Relaxed structures: Hf2NbAl

Films of Hf2NbAl with (010) faces were cut to different thicknesses. Each has the bulk's composition, and bare surfaces. Indices refer to the conventional cell of the ordered crystal (Cmcm). The in-plane lattice was held at the bulk's, and all atoms relaxed.

The (010) surface of Hf2NbAl (Cmcm), 4.9 Å film, relaxed in r2SCAN:
8
Lattice="4.889 0 0 0 6.3557 0 0 0 15.9276" pbc="T T F"
Hf 1.222 1.741 6.38
Hf 1.222 4.615 6.38
Al 3.667 0 6.999
Nb 3.667 3.178 7.418
Nb 1.222 0 8.51
Al 1.222 3.178 8.929
Hf 3.667 1.437 9.548
Hf 3.667 4.919 9.548

The (010) surface of Hf2NbAl (Cmcm), 4.9 Å film, relaxed in PBEsol:
8
Lattice="4.8494 0 0 0 6.2891 0 0 0 15.9276" pbc="T T F"
Hf 1.212 1.704 6.39
Hf 1.212 4.585 6.39
Al 3.637 0 7.004
Nb 3.637 3.145 7.408
Nb 1.212 0 8.519
Al 1.212 3.145 8.924
Hf 3.637 1.441 9.538
Hf 3.637 4.848 9.538

The (010) surface of Hf2NbAl (Cmcm), 9.9 Å film, relaxed in r2SCAN:
16
Lattice="4.889 0 0 0 6.3557 0 0 0 20.8575" pbc="T T F"
Hf 1.222 1.606 6.528
Hf 1.222 4.749 6.528
Al 3.667 0 6.965
Nb 3.667 3.178 6.998
Al 1.222 3.178 8.869
Nb 1.222 0 9.015
Hf 3.667 1.632 9.402
Hf 3.667 4.723 9.402
Hf 1.222 1.632 11.456
Hf 1.222 4.723 11.456
Nb 3.667 0 11.842
Al 3.667 3.178 11.988
Al 1.222 0 13.892
Nb 1.222 3.178 13.859
Hf 3.667 1.606 14.33
Hf 3.667 4.749 14.33

The (010) surface of Hf2NbAl (Cmcm), 9.9 Å film, relaxed in PBEsol:
16
Lattice="4.8494 0 0 0 6.2891 0 0 0 20.8575" pbc="T T F"
Hf 1.212 1.587 6.548
Hf 1.212 4.702 6.548
Al 3.637 0 6.983
Nb 3.637 3.145 7.036
Al 1.212 3.145 8.882
Nb 1.212 0 9.017
Hf 3.637 1.609 9.409
Hf 3.637 4.68 9.409
Hf 1.212 1.609 11.448
Hf 1.212 4.68 11.448
Nb 3.637 0 11.84
Al 3.637 3.145 11.976
Nb 1.212 3.145 13.821
Al 1.212 0 13.875
Hf 3.637 1.587 14.309
Hf 3.637 4.702 14.309

The (010) surface of Hf2NbAl (Cmcm), 14.8 Å film, relaxed in r2SCAN:
24
Lattice="4.889 0 0 0 6.3557 0 0 0 25.7873" pbc="T T F"
Hf 1.222 1.596 6.506
Hf 1.222 4.76 6.506
Al 3.667 0 6.968
Nb 3.667 3.178 6.986
Al 1.222 3.178 8.838
Nb 1.222 0 9.006
Hf 3.667 1.652 9.391
Hf 3.667 4.704 9.391
Hf 1.222 1.637 11.42
Hf 1.222 4.719 11.42
Nb 3.667 0 11.795
Al 3.667 3.178 12.006
Al 1.222 0 13.781
Nb 1.222 3.178 13.992
Hf 3.667 1.541 14.367
Hf 3.667 4.814 14.367
Hf 1.222 1.526 16.396
Hf 1.222 4.83 16.396
Nb 3.667 3.178 16.782
Al 3.667 0 16.95
Nb 1.222 0 18.802
Al 1.222 3.178 18.82
Hf 3.667 1.582 19.281
Hf 3.667 4.774 19.281

The (010) surface of Hf2NbAl (Cmcm), 14.8 Å film, relaxed in PBEsol:
24
Lattice="4.8494 0 0 0 6.2891 0 0 0 25.7873" pbc="T T F"
Hf 1.212 1.578 6.542
Hf 1.212 4.711 6.542
Al 3.637 0 7.004
Nb 3.637 3.145 7.04
Al 1.212 3.145 8.867
Nb 1.212 0 9.021
Hf 3.637 1.63 9.417
Hf 3.637 4.659 9.417
Hf 1.212 1.615 11.432
Hf 1.212 4.674 11.432
Nb 3.637 0 11.806
Al 3.637 3.145 12.009
Al 1.212 0 13.778
Nb 1.212 3.145 13.981
Hf 3.637 1.529 14.355
Hf 3.637 4.76 14.355
Hf 1.212 1.514 16.37
Hf 1.212 4.775 16.37
Nb 3.637 3.145 16.767
Al 3.637 0 16.92
Nb 1.212 0 18.747
Al 1.212 3.145 18.784
Hf 3.637 1.567 19.245
Hf 3.637 4.722 19.245
